Relaxed structures from a DFT study of V on Si's site at the Si core of the basal 30° Shockley partial in SiC (P63mc)

They can include metastable forms and reference structures, such as a clean host or a free molecule. Learned potentials proposed many of the starting structures, and made any amorphous part.

The defect in the dipole's cell (C448Si447V, charge +2, net moment 1 μB), relaxed in r2SCAN:
896
Lattice="19.1785 -20.1684 -0.681 18.2296 20.1684 0.7312 0 0 12.3107" pbc="T T T"
C 20.711 -0.312 0.02
Si 11.869 0.265 0.048
Si 17.147 0.312 0.036
Si 20.815 -2.201 0.139
C 15.398 -0.33 0.09
C 17.269 -17.956 0.186
Si 20.838 -17.331 0.192
C 20.887 -15.442 0.247
C 20.897 -5.354 0.245
Si 19.103 -4.73 0.232
C 19.054 -2.834 0.162
C 24.434 -2.8 0.191
Si 15.492 -2.219 0.196
Si 26.206 -2.152 0.206
C 15.552 -15.434 0.284
Si 19.117 -14.807 0.258
C 19.141 -12.913 0.29
C 24.502 -12.927 0.313
Si 15.587 -12.285 0.326
Si 20.927 -12.29 0.291
C 15.592 -10.404 0.326
C 20.932 -10.398 0.303
Si 17.37 -9.771 0.303
Si 22.714 -9.765 0.323
C 17.362 -7.879 0.286
C 22.706 -7.862 0.318
Si 15.582 -7.259 0.3
Si 20.917 -7.246 0.285
C 15.563 -5.375 0.274
Si 13.782 -4.755 0.313
Si 24.469 -4.703 0.28
C 13.743 -2.863 0.277
Si 10.25 -2.317 0.338
C 13.804 -12.905 0.366
C 10.257 -10.391 0.429
C 26.288 -10.405 0.383
Si 12.037 -9.771 0.378
Si 28.07 -9.775 0.448
C 12.033 -7.892 0.358
Si 10.253 -7.283 0.419
Si 26.282 -7.223 0.391
C 10.249 -5.413 0.422
C 26.278 -5.305 0.358
C 28.066 -7.857 0.473
Si 8.479 -4.784 0.496
Si 29.889 -4.713 0.531
C 8.486 -2.906 0.535
C 31.667 -5.346 0.588
C 29.92 -2.79 0.579
Si 4.998 -2.221 0.648
Si 8.667 0.247 0.591
C 3.218 -2.844 0.662
Si 31.739 -2.205 0.669
C 5.072 -0.327 0.747
C 31.871 -0.285 0.814
Si 3.325 0.313 0.774
Si 35.422 0.325 0.827
V 30.043 0.297 0.909
C 3.425 2.203 0.871
Si 7.051 2.786 0.937
C 8.848 2.114 0.989
C 30.205 2.244 1.049
Si 33.749 2.852 0.957
C 7.09 4.684 0.995
Si 5.304 5.337 0.963
Si 7.112 7.856 1.039
Si 10.699 5.295 1.121
Si 32.022 5.378 1.072
C 10.691 7.211 1.123
Si 28.468 2.981 1.152
C 28.49 4.825 1.17
Si 26.705 5.428 1.247
C 26.709 7.298 1.236
Si 12.473 7.85 1.205
Si 28.487 7.91 1.176
C 12.464 9.754 1.213
Si 24.925 10.402 1.23
C 24.928 12.281 1.224
Si 12.471 12.918 1.242
C 25 2.255 1.327
C 12.499 4.683 1.259
C 23.183 4.754 1.329
Si 16.077 5.35 1.329
Si 21.4 5.376 1.347
C 16.053 7.246 1.284
C 21.384 7.266 1.312
Si 17.827 7.877 1.305
Si 23.151 7.901 1.288
C 17.817 9.767 1.292
C 23.149 9.777 1.268
Si 14.248 10.388 1.259
Si 19.596 10.4 1.293
C 14.251 12.293 1.278
C 19.602 12.294 1.299
Si 17.827 12.915 1.306
Si 23.158 12.91 1.27
C 17.849 14.807 1.335
C 23.173 14.792 1.3
Si 16.081 15.438 1.332
Si 21.41 15.432 1.335
C 14.343 2.189 1.425
C 19.71 2.216 1.435
Si 12.524 2.785 1.355
Si 17.917 2.838 1.432
Si 23.217 2.871 1.381
C 17.867 4.726 1.362
C 16.126 17.337 1.39
Si 17.923 17.964 1.41
C 23.347 -0.299 1.541
Si 19.808 0.322 1.544
Si 25.061 0.362 1.457
C 17.997 19.86 1.489
C 18.064 -0.322 1.581
Si 14.453 0.298 1.603
C 19.93 -17.959 1.716
Si 18.172 -17.325 1.735
C 16.396 -2.846 1.735
C 21.732 -2.823 1.7
Si 18.15 -2.21 1.69
Si 23.497 -2.187 1.696
C 12.665 -0.352 1.696
C 18.215 -15.438 1.791
Si 16.451 -14.8 1.823
Si 21.795 -14.815 1.796
C 21.819 -12.916 1.828
Si 18.254 -12.287 1.834
Si 23.607 -12.296 1.85
C 18.26 -10.401 1.84
Si 20.039 -9.768 1.839
C 14.694 -7.88 1.848
C 20.031 -7.872 1.826
Si 18.247 -7.252 1.818
C 18.226 -5.364 1.783
C 23.581 -5.335 1.821
Si 16.441 -4.739 1.795
Si 21.779 -4.721 1.778
C 27.199 -2.727 1.819
Si 12.829 -2.234 1.809
C 16.471 -12.912 1.855
Si 12.925 -12.27 1.916
C 12.927 -10.397 1.908
C 23.609 -10.397 1.868
Si 14.703 -9.769 1.868
Si 25.393 -9.766 1.913
C 25.387 -7.851 1.919
Si 12.913 -7.264 1.885
Si 23.595 -7.235 1.861
C 12.894 -5.379 1.869
Si 11.113 -4.757 1.945
Si 27.185 -4.673 1.903
Si 9.364 -9.771 1.977
C 9.362 -7.899 1.963
Si 7.589 -7.274 2.023
Si 28.965 -7.234 2.029
C 7.597 -5.4 2.045
C 28.973 -5.318 2.043
C 11.068 -2.832 1.951
Si 5.838 -4.749 2.104
Si 32.58 -4.725 2.149
Si 7.665 -2.259 2.116
Si 29.03 -2.203 2.136
C 5.875 -2.856 2.162
C 32.621 -2.814 2.209
Si 2.348 -2.208 2.212
C 7.826 -0.367 2.195
Si 34.43 -2.199 2.254
C 2.416 -0.313 2.289
Si 0.667 0.32 2.31
Si 6.026 0.287 2.275
C 34.508 -0.301 2.351
Si 32.762 0.351 2.406
Si 27.634 0.557 2.388
C 6.125 2.174 2.443
Si 4.346 2.82 2.427
C 29.241 -0.322 2.537
C 32.847 2.228 2.494
C 4.394 4.713 2.486
Si 9.781 2.726 2.619
Si 31.11 2.881 2.586
C 9.792 4.645 2.625
C 31.126 4.757 2.621
Si 8.002 5.307 2.558
C 8.008 7.221 2.583
C 27.617 2.367 2.714
Si 29.372 5.427 2.7
C 29.376 7.296 2.707
Si 9.793 7.846 2.651
C 9.787 9.754 2.677
Si 11.569 10.388 2.743
Si 25.843 2.929 2.836
C 25.828 4.793 2.805
Si 13.396 5.328 2.8
C 13.376 7.231 2.759
C 24.043 7.283 2.825
Si 15.154 7.865 2.81
Si 20.492 7.887 2.848
Si 25.815 7.909 2.781
C 15.143 9.76 2.805
C 20.485 9.772 2.831
C 25.815 9.778 2.761
Si 16.925 10.394 2.828
Si 22.261 10.405 2.811
C 11.569 12.301 2.767
C 16.93 12.293 2.84
C 22.266 12.291 2.811
Si 15.152 12.914 2.826
Si 20.494 12.916 2.838
C 11.608 2.135 2.897
C 22.361 2.23 2.94
C 15.192 4.713 2.869
C 20.529 4.736 2.898
Si 18.744 5.362 2.893
Si 24.049 5.403 2.851
C 18.722 7.256 2.852
C 15.174 14.812 2.855
C 20.515 14.802 2.868
Si 18.749 15.436 2.883
C 18.791 17.331 2.939
C 26.063 -0.248 3.007
C 17.04 2.206 2.98
Si 15.239 2.824 2.953
Si 20.574 2.85 2.96
C 15.407 -0.334 3.135
C 20.709 -0.312 3.105
Si 17.151 0.311 3.094
Si 22.449 0.338 3.061
C 19.053 -2.833 3.243
Si 20.815 -2.201 3.219
C 17.27 -17.955 3.264
Si 20.839 -17.332 3.268
C 20.888 -15.442 3.324
Si 19.117 -14.807 3.335
C 15.564 -5.376 3.348
C 20.897 -5.353 3.324
Si 19.103 -4.729 3.311
C 13.744 -2.867 3.334
C 24.45 -2.788 3.267
Si 15.492 -2.222 3.261
Si 26.23 -2.131 3.289
Si 11.793 0.255 3.297
C 15.554 -15.43 3.363
C 13.807 -12.9 3.444
C 19.141 -12.913 3.368
C 24.5 -12.924 3.39
Si 15.588 -12.283 3.402
Si 20.927 -12.29 3.368
C 15.593 -10.402 3.401
C 20.932 -10.398 3.38
Si 17.37 -9.77 3.38
Si 22.714 -9.766 3.401
C 12.033 -7.892 3.435
C 17.362 -7.879 3.362
C 22.705 -7.863 3.396
Si 15.583 -7.26 3.377
Si 20.917 -7.246 3.363
C 26.281 -5.302 3.434
Si 13.783 -4.757 3.386
Si 24.475 -4.697 3.357
C 10.257 -10.389 3.508
C 26.288 -10.405 3.461
Si 12.037 -9.771 3.454
Si 28.07 -9.774 3.526
C 28.066 -7.857 3.55
Si 10.252 -7.284 3.487
Si 26.283 -7.221 3.467
C 10.248 -5.416 3.493
Si 8.476 -4.789 3.585
Si 29.895 -4.714 3.617
C 8.474 -2.917 3.646
Si 10.229 -2.316 3.598
C 31.672 -5.348 3.666
C 3.218 -2.844 3.734
C 29.936 -2.804 3.679
Si 5 -2.221 3.717
Si 31.752 -2.191 3.764
C 5.081 -0.327 3.79
Si 3.329 0.312 3.83
Si 8.594 0.262 3.841
C 31.867 -0.292 3.927
Si 35.424 0.326 3.909
C 3.427 2.202 3.945
Si 30.142 0.374 4.024
Si 7.037 2.802 4.022
Si 33.751 2.856 4.04
Si 5.301 5.342 4.041
C 8.812 2.138 4.085
C 30.211 2.249 4.118
C 7.082 4.694 4.074
Si 7.112 7.856 4.117
C 10.219 -0.507 4.16
Si 28.487 2.943 4.231
Si 10.7 5.295 4.196
Si 32.026 5.386 4.152
C 10.691 7.211 4.199
C 12.504 4.688 4.33
C 28.485 4.803 4.251
Si 26.709 5.423 4.325
C 26.709 7.295 4.314
Si 12.473 7.85 4.282
Si 28.486 7.912 4.255
C 12.465 9.753 4.291
C 23.15 9.777 4.345
Si 14.249 10.388 4.337
Si 24.925 10.403 4.307
C 24.929 12.282 4.301
Si 12.473 12.917 4.32
Si 23.158 12.911 4.345
C 25.003 2.266 4.404
Si 12.537 2.795 4.426
C 17.866 4.725 4.44
C 23.184 4.755 4.406
Si 16.075 5.348 4.407
Si 21.401 5.377 4.425
C 16.052 7.245 4.361
C 21.384 7.266 4.39
Si 17.827 7.877 4.383
Si 23.152 7.901 4.365
C 17.817 9.766 4.369
Si 19.595 10.4 4.37
C 14.252 12.292 4.356
C 19.602 12.293 4.377
Si 17.827 12.915 4.384
C 17.85 14.806 4.413
C 23.173 14.793 4.373
Si 16.081 15.438 4.41
Si 21.41 15.432 4.41
Si 25.117 0.386 4.516
C 14.359 2.191 4.497
C 19.707 2.215 4.513
Si 17.914 2.836 4.51
Si 23.218 2.873 4.457
C 16.126 17.337 4.466
Si 17.923 17.964 4.487
C 23.384 -0.29 4.61
Si 19.798 0.321 4.623
C 17.997 19.86 4.566
C 18.046 -0.32 4.661
Si 14.538 0.297 4.665
C 19.934 -17.96 4.794
Si 18.174 -17.326 4.814
C 16.385 -2.842 4.813
C 21.739 -2.819 4.776
Si 18.143 -2.209 4.768
Si 23.507 -2.181 4.77
C 12.849 -0.367 4.753
C 18.217 -15.439 4.869
Si 16.452 -14.799 4.902
Si 21.791 -14.811 4.874
C 16.471 -12.91 4.933
C 21.817 -12.914 4.906
Si 18.254 -12.287 4.912
Si 23.607 -12.296 4.928
C 18.259 -10.401 4.918
C 23.61 -10.397 4.947
Si 14.708 -9.774 4.946
Si 20.039 -9.768 4.916
C 14.705 -7.893 4.926
C 20.029 -7.871 4.903
Si 18.245 -7.252 4.896
Si 23.596 -7.235 4.937
C 12.928 -5.418 4.946
C 18.223 -5.363 4.861
C 23.583 -5.335 4.895
Si 16.436 -4.737 4.873
Si 21.782 -4.719 4.854
C 27.198 -2.73 4.9
Si 12.874 -2.261 4.883
Si 12.925 -12.269 4.994
C 12.928 -10.396 4.986
Si 25.393 -9.766 4.99
C 9.365 -7.89 5.042
C 25.387 -7.85 4.996
Si 12.93 -7.284 4.962
Si 11.154 -4.836 5.019
Si 27.187 -4.671 4.98
C 11.168 -3.008 5.021
Si 9.365 -9.767 5.055
Si 7.587 -7.276 5.102
Si 28.965 -7.235 5.107
C 7.589 -5.405 5.125
C 28.972 -5.323 5.121
Si 5.828 -4.755 5.183
Si 32.585 -4.728 5.229
C 5.842 -2.869 5.241
Si 7.602 -2.251 5.198
Si 29.022 -2.167 5.207
C 32.634 -2.827 5.291
Si 2.355 -2.209 5.289
Si 34.437 -2.202 5.334
C 7.614 -0.358 5.295
C 2.436 -0.313 5.365
C 34.527 -0.306 5.434
Si 0.677 0.318 5.388
Si 5.929 0.303 5.367
C 29.172 -0.266 5.5
Si 32.787 0.337 5.468
C 6.101 2.188 5.523
Si 4.335 2.831 5.507
C 32.852 2.224 5.571
Si 31.112 2.88 5.646
C 4.388 4.72 5.564
Si 8.004 5.308 5.635
Si 9.8 2.739 5.687
C 9.798 4.652 5.702
C 31.129 4.757 5.695
C 8.008 7.221 5.661
Si 9.794 7.845 5.729
C 27.596 2.361 5.789
Si 29.374 5.427 5.769
C 13.375 7.229 5.838
C 29.377 7.296 5.782
C 9.787 9.754 5.754
C 25.816 9.78 5.838
Si 11.57 10.388 5.82
C 11.569 12.3 5.844
C 10.245 -0.515 5.9
Si 25.829 2.937 5.916
C 15.191 4.713 5.95
C 25.825 4.796 5.885
Si 13.393 5.324 5.881
Si 24.047 5.405 5.929
C 18.722 7.256 5.929
C 24.043 7.284 5.903
Si 15.153 7.864 5.888
Si 20.492 7.887 5.926
Si 25.816 7.91 5.858
C 15.143 9.759 5.882
C 20.486 9.772 5.908
Si 16.925 10.393 5.906
Si 22.261 10.405 5.889
C 16.931 12.291 5.918
C 22.268 12.293 5.889
Si 15.154 12.912 5.904
Si 20.495 12.916 5.916
C 15.177 14.808 5.933
C 20.516 14.803 5.945
Si 27.615 0.553 6.008
C 11.639 2.154 5.957
C 22.363 2.23 6.017
Si 15.235 2.823 6.033
Si 20.575 2.85 6.036
C 20.53 4.736 5.975
Si 18.744 5.362 5.97
Si 18.75 15.436 5.961
C 18.795 17.332 6.017
C 25.995 -0.277 6.104
Si 22.459 0.339 6.129
C 17.038 2.206 6.061
C 15.398 -0.33 6.246
C 20.716 -0.312 6.175
Si 11.869 0.265 6.203
Si 17.146 0.312 6.191
C 17.272 -17.956 6.343
Si 20.838 -17.332 6.348
C 19.055 -2.833 6.317
C 24.44 -2.798 6.346
Si 20.817 -2.201 6.294
C 15.554 -15.432 6.441
C 20.887 -15.442 6.403
Si 19.117 -14.807 6.414
C 19.141 -12.913 6.446
Si 20.927 -12.29 6.446
C 17.362 -7.879 6.441
Si 20.917 -7.246 6.44
C 15.563 -5.375 6.429
C 20.897 -5.353 6.4
Si 19.104 -4.729 6.387
Si 24.472 -4.703 6.435
C 13.743 -2.862 6.433
Si 15.492 -2.219 6.351
Si 26.216 -2.159 6.369
C 13.806 -12.902 6.523
C 24.501 -12.928 6.468
Si 15.588 -12.283 6.482
C 15.593 -10.403 6.482
C 20.932 -10.398 6.458
C 26.288 -10.405 6.538
Si 12.037 -9.771 6.533
Si 17.37 -9.77 6.458
Si 22.714 -9.765 6.478
C 12.033 -7.892 6.514
C 22.706 -7.862 6.473
Si 15.582 -7.259 6.456
Si 26.283 -7.222 6.545
C 26.28 -5.304 6.512
Si 13.781 -4.755 6.468
Si 10.25 -2.318 6.493
C 10.257 -10.39 6.585
Si 28.07 -9.775 6.603
C 28.066 -7.859 6.627
Si 10.253 -7.283 6.574
C 10.249 -5.413 6.578
C 31.671 -5.351 6.743
Si 8.479 -4.784 6.651
Si 29.895 -4.711 6.688
C 8.486 -2.906 6.69
C 29.936 -2.803 6.741
Si 8.667 0.247 6.747
C 3.217 -2.844 6.818
Si 4.998 -2.221 6.803
Si 31.754 -2.198 6.832
C 5.072 -0.328 6.902
Si 3.326 0.312 6.929
C 31.873 -0.298 6.98
Si 35.429 0.323 6.985
Si 30.155 0.363 7.048
C 3.425 2.202 7.026
C 8.848 2.114 7.144
Si 7.051 2.786 7.092
Si 33.751 2.852 7.114
Si 5.304 5.337 7.118
C 30.209 2.247 7.18
C 7.09 4.684 7.15
Si 32.024 5.383 7.228
Si 7.112 7.856 7.194
Si 28.495 2.973 7.305
C 28.487 4.818 7.324
Si 10.699 5.295 7.277
C 10.691 7.211 7.278
Si 28.487 7.91 7.331
C 12.498 4.683 7.414
Si 26.707 5.427 7.403
C 16.053 7.246 7.439
C 26.709 7.297 7.392
Si 12.473 7.85 7.36
Si 23.151 7.901 7.443
C 12.465 9.753 7.369
C 17.818 9.766 7.447
C 23.149 9.777 7.423
Si 14.249 10.387 7.415
Si 19.596 10.4 7.448
Si 24.925 10.402 7.385
C 14.252 12.291 7.433
C 24.928 12.281 7.38
Si 12.473 12.917 7.398
Si 23.158 12.91 7.425
C 24.996 2.258 7.484
Si 12.524 2.785 7.51
Si 23.213 2.873 7.537
C 17.867 4.726 7.517
C 23.182 4.755 7.484
Si 16.076 5.35 7.484
Si 21.4 5.377 7.503
C 21.384 7.266 7.468
Si 17.827 7.877 7.46
C 19.602 12.293 7.454
Si 17.828 12.914 7.461
C 17.851 14.805 7.49
C 23.173 14.792 7.455
Si 16.083 15.436 7.488
Si 21.41 15.431 7.49
C 16.13 17.334 7.546
Si 25.069 0.371 7.619
C 14.342 2.189 7.58
C 19.709 2.216 7.59
Si 17.916 2.838 7.587
Si 17.925 17.963 7.566
C 18.002 19.859 7.645
C 18.064 -0.322 7.735
C 23.356 -0.298 7.697
Si 19.808 0.322 7.698
Si 18.15 -2.21 7.845
Si 14.453 0.298 7.758
C 19.932 -17.959 7.872
Si 18.173 -17.326 7.89
C 18.216 -15.438 7.947
C 18.226 -5.364 7.938
Si 16.441 -4.739 7.95
Si 21.779 -4.721 7.933
C 16.396 -2.846 7.89
C 21.733 -2.822 7.854
Si 23.499 -2.188 7.851
C 12.665 -0.352 7.851
Si 16.452 -14.801 7.979
Si 21.795 -14.815 7.951
C 16.471 -12.912 8.011
C 21.819 -12.916 7.983
Si 18.254 -12.288 7.99
Si 23.607 -12.296 8.005
C 18.26 -10.401 7.996
C 23.609 -10.398 8.023
Si 14.703 -9.769 8.024
Si 20.039 -9.768 7.994
C 14.694 -7.881 8.004
C 20.031 -7.872 7.981
Si 12.913 -7.264 8.04
Si 18.247 -7.253 7.973
Si 23.596 -7.236 8.016
C 12.894 -5.379 8.024
C 23.582 -5.336 7.975
C 27.2 -2.733 7.976
Si 12.829 -2.234 7.964
Si 12.925 -12.272 8.072
C 12.927 -10.398 8.064
Si 9.364 -9.771 8.133
Si 25.393 -9.766 8.067
C 9.362 -7.898 8.119
C 25.387 -7.852 8.073
Si 11.113 -4.757 8.1
Si 27.187 -4.675 8.058
C 11.068 -2.832 8.107
Si 7.589 -7.274 8.178
Si 28.965 -7.236 8.183
C 7.597 -5.4 8.201
C 28.973 -5.323 8.196
Si 5.838 -4.749 8.26
Si 32.583 -4.729 8.305
C 5.875 -2.856 8.317
Si 7.665 -2.259 8.272
Si 29.035 -2.183 8.27
C 7.826 -0.367 8.35
C 32.63 -2.827 8.369
Si 2.349 -2.209 8.367
Si 34.435 -2.204 8.411
C 2.418 -0.314 8.445
Si 6.026 0.287 8.431
C 29.23 -0.29 8.55
C 34.521 -0.306 8.509
Si 0.67 0.32 8.466
Si 32.774 0.333 8.538
C 6.125 2.174 8.598
C 32.848 2.22 8.647
Si 4.346 2.819 8.583
C 4.394 4.713 8.641
Si 27.612 0.547 8.656
Si 31.106 2.872 8.718
Si 8.002 5.307 8.713
C 8.008 7.22 8.739
Si 9.781 2.726 8.775
C 9.792 4.645 8.78
C 31.126 4.751 8.771
Si 9.793 7.845 8.806
C 9.787 9.754 8.832
C 27.61 2.356 8.861
Si 29.373 5.424 8.852
C 13.376 7.231 8.915
C 29.376 7.294 8.861
Si 25.815 7.909 8.936
C 25.815 9.778 8.916
Si 11.57 10.387 8.898
C 11.569 12.299 8.922
Si 25.835 2.931 8.994
C 15.192 4.713 9.024
C 25.827 4.793 8.961
Si 13.395 5.328 8.955
Si 18.743 5.362 9.048
Si 24.048 5.404 9.007
C 18.721 7.256 9.007
C 24.043 7.283 8.98
Si 15.154 7.865 8.966
Si 20.492 7.887 9.004
C 15.144 9.759 8.96
C 20.485 9.771 8.986
Si 16.925 10.394 8.983
Si 22.261 10.405 8.966
C 16.931 12.292 8.995
C 22.267 12.291 8.967
Si 15.153 12.912 8.982
Si 20.495 12.915 8.994
C 15.177 14.808 9.011
C 20.515 14.802 9.023
Si 18.749 15.435 9.039
C 11.608 2.135 9.053
C 17.04 2.206 9.135
C 22.359 2.23 9.095
Si 15.239 2.824 9.108
Si 20.573 2.85 9.115
C 20.528 4.736 9.054
C 18.792 17.33 9.095
C 26.052 -0.258 9.184
Si 17.151 0.311 9.248
Si 22.447 0.337 9.216
C 15.407 -0.334 9.29
C 20.707 -0.312 9.257
C 17.271 -17.956 9.419
Si 20.84 -17.332 9.424
C 19.053 -2.834 9.398
C 24.445 -2.792 9.422
Si 15.492 -2.222 9.416
Si 20.814 -2.201 9.374
Si 26.225 -2.147 9.445
C 15.553 -15.435 9.518
C 20.888 -15.442 9.48
Si 19.117 -14.807 9.491
C 19.141 -12.913 9.524
C 24.499 -12.924 9.546
Si 20.927 -12.29 9.524
C 20.932 -10.398 9.535
Si 17.37 -9.771 9.535
C 17.362 -7.879 9.517
Si 15.582 -7.26 9.533
Si 20.917 -7.246 9.518
C 15.564 -5.376 9.503
C 20.897 -5.354 9.479
Si 13.783 -4.757 9.541
Si 19.103 -4.73 9.466
Si 24.473 -4.7 9.512
C 13.744 -2.867 9.489
Si 11.793 0.255 9.452
C 13.805 -12.907 9.601
Si 15.587 -12.286 9.558
C 15.592 -10.404 9.556
C 26.287 -10.405 9.616
Si 12.037 -9.772 9.609
Si 22.714 -9.766 9.556
C 12.033 -7.893 9.591
C 22.705 -7.863 9.551
Si 10.252 -7.285 9.642
Si 26.282 -7.224 9.621
C 10.248 -5.416 9.648
C 26.279 -5.308 9.587
C 10.257 -10.39 9.663
Si 28.07 -9.775 9.681
C 28.066 -7.858 9.705
Si 8.476 -4.789 9.74
C 31.67 -5.35 9.821
Si 29.892 -4.715 9.764
C 8.474 -2.917 9.801
C 29.929 -2.808 9.817
Si 10.229 -2.316 9.754
C 3.218 -2.844 9.89
Si 5 -2.221 9.873
Si 31.746 -2.197 9.907
C 5.082 -0.327 9.946
Si 3.33 0.312 9.987
Si 8.594 0.262 9.996
C 31.853 -0.298 10.059
Si 35.428 0.324 10.059
Si 30.119 0.361 10.121
C 3.428 2.202 10.101
C 8.813 2.138 10.24
Si 7.037 2.802 10.177
Si 33.751 2.851 10.186
C 7.082 4.694 10.229
Si 5.301 5.341 10.197
C 10.219 -0.507 10.316
C 30.203 2.238 10.257
Si 32.023 5.376 10.304
Si 7.112 7.856 10.272
Si 28.48 2.94 10.39
C 28.484 4.801 10.401
Si 10.7 5.295 10.351
C 10.691 7.211 10.354
Si 12.473 7.849 10.437
Si 28.486 7.911 10.409
C 12.465 9.753 10.447
C 12.504 4.688 10.485
Si 26.708 5.423 10.481
C 16.052 7.245 10.517
C 21.384 7.266 10.545
C 26.709 7.295 10.469
Si 17.827 7.877 10.539
Si 23.151 7.901 10.521
C 17.817 9.766 10.525
C 23.149 9.778 10.5
Si 14.249 10.387 10.492
Si 19.596 10.4 10.526
Si 24.925 10.403 10.462
C 14.252 12.291 10.511
C 19.602 12.293 10.532
C 24.929 12.282 10.456
Si 12.472 12.916 10.475
Si 17.827 12.914 10.539
Si 23.158 12.911 10.501
C 23.173 14.793 10.528
C 24.998 2.262 10.558
Si 12.538 2.795 10.582
Si 23.216 2.872 10.613
C 17.865 4.725 10.595
C 23.182 4.755 10.561
Si 16.075 5.348 10.563
Si 21.4 5.377 10.58
C 17.85 14.805 10.569
Si 16.082 15.436 10.565
Si 21.41 15.432 10.565
C 16.129 17.334 10.624
Si 17.924 17.963 10.644
Si 25.103 0.377 10.687
C 14.359 2.191 10.652
C 19.706 2.215 10.669
Si 17.914 2.836 10.665
C 18.001 19.859 10.724
C 18.045 -0.32 10.816
C 23.37 -0.292 10.763
Si 14.538 0.297 10.821
Si 19.797 0.321 10.777
C 19.933 -17.96 10.949
C 21.736 -2.821 10.931
Si 18.143 -2.209 10.923
Si 23.501 -2.181 10.925
C 12.849 -0.367 10.908
Si 18.173 -17.327 10.968
C 18.216 -15.439 11.025
Si 21.792 -14.811 11.03
C 18.223 -5.364 11.016
Si 16.436 -4.737 11.028
Si 21.781 -4.72 11.01
C 16.385 -2.842 10.969
Si 12.874 -2.261 11.038
Si 16.451 -14.801 11.056
C 16.47 -12.912 11.089
C 21.817 -12.914 11.061
Si 12.925 -12.271 11.149
Si 18.254 -12.288 11.068
Si 23.607 -12.296 11.083
C 12.928 -10.397 11.141
C 18.259 -10.401 11.073
C 23.609 -10.397 11.102
Si 14.708 -9.775 11.101
Si 20.039 -9.768 11.072
Si 25.393 -9.766 11.146
C 14.705 -7.894 11.081
C 20.029 -7.872 11.059
Si 12.93 -7.284 11.118
Si 18.245 -7.253 11.051
Si 23.596 -7.236 11.093
C 12.928 -5.418 11.101
C 23.582 -5.336 11.051
Si 27.179 -4.68 11.134
C 27.181 -2.749 11.051
Si 9.365 -9.768 11.21
C 9.365 -7.891 11.197
C 25.387 -7.851 11.151
Si 11.154 -4.836 11.174
C 11.168 -3.008 11.176
Si 7.588 -7.276 11.258
Si 28.964 -7.236 11.261
C 7.589 -5.405 11.281
C 28.97 -5.322 11.274
Si 5.828 -4.755 11.338
Si 28.995 -2.19 11.326
Si 32.581 -4.729 11.382
C 5.842 -2.869 11.397
C 32.626 -2.821 11.443
Si 7.602 -2.251 11.354
Si 2.355 -2.209 11.445
Si 34.434 -2.202 11.487
C 7.614 -0.358 11.45
C 2.436 -0.313 11.522
Si 0.677 0.318 11.543
Si 5.929 0.303 11.522
C 29.112 -0.303 11.555
C 34.521 -0.306 11.582
Si 32.78 0.339 11.596
C 6.101 2.188 11.679
C 32.851 2.218 11.723
Si 4.335 2.831 11.663
C 4.388 4.72 11.719
Si 9.8 2.739 11.842
Si 31.109 2.854 11.786
Si 8.004 5.308 11.79
C 8.008 7.221 11.817
C 27.592 2.376 11.939
C 9.798 4.652 11.857
C 31.122 4.739 11.852
Si 29.372 5.423 11.922
C 29.377 7.293 11.936
Si 9.793 7.845 11.884
C 9.787 9.754 11.91
C 25.822 4.799 12.04
Si 13.393 5.324 12.036
C 13.374 7.229 11.993
Si 15.153 7.864 12.044
Si 25.815 7.91 12.013
C 15.143 9.759 12.038
C 25.816 9.78 11.994
Si 11.569 10.387 11.976
Si 22.261 10.405 12.044
C 11.568 12.3 12
C 22.268 12.293 12.044
C 10.245 -0.515 12.055
C 11.639 2.154 12.112
Si 25.83 2.938 12.066
C 15.191 4.713 12.105
C 20.529 4.736 12.131
Si 18.744 5.362 12.126
Si 24.046 5.407 12.084
C 18.722 7.256 12.084
C 24.042 7.286 12.058
Si 20.492 7.887 12.081
C 20.486 9.772 12.064
Si 16.925 10.394 12.061
C 16.93 12.292 12.073
Si 15.152 12.913 12.059
Si 20.495 12.916 12.071
C 15.175 14.81 12.088
C 20.516 14.803 12.101
Si 18.75 15.436 12.117
C 25.97 -0.282 12.244
C 17.038 2.206 12.217
C 22.362 2.23 12.172
Si 15.235 2.823 12.189
Si 20.575 2.85 12.192
C 18.795 17.332 12.173
Si 22.452 0.337 12.284
Si 27.608 0.562 12.266
